Relaxed crystal structures

LaSnBi (P4/nmm), relaxed in r2SCAN:
{"group": "P4/nmm", "origin": 2, "cell": {"a": 4.623, "c": 8.964}, "sites": [["Sn", "2a", 0.75, 0.25, 0], ["La", "2c", 0.25, 0.25, 0.3041], ["Bi", "2c", 0.25, 0.25, 0.6769]]}

LaSnTe (P4/nmm), relaxed in r2SCAN:
{"group": "P4/nmm", "origin": 2, "cell": {"a": 4.386, "c": 9.976}, "sites": [["Sn", "2a", 0.75, 0.25, 0], ["La", "2c", 0.25, 0.25, 0.2843], ["Te", "2c", 0.25, 0.25, 0.626]]}

SnBi (Fm-3m), relaxed in r2SCAN:
{"group": "Fm-3m", "cell": {"a": 6.311}, "sites": [["Sn", "4a", 0, 0, 0], ["Bi", "4b", 0.5, 0.5, 0.5]]}

CdSnSbAs (Cc), relaxed in r2SCAN:
{"group": "Cc", "cell": {"a": 8.999, "b": 9, "c": 7.635, "beta": 125.32}, "sites": [["Cd", "4a", 0, 0.1381, 0], ["Sn", "4a", 0.0234, 0.385, 0.5], ["Sb", "4a", 0.1391, 0.1242, 0.7503], ["As", "4a", 0.1375, 0.3772, 0.2496]]}
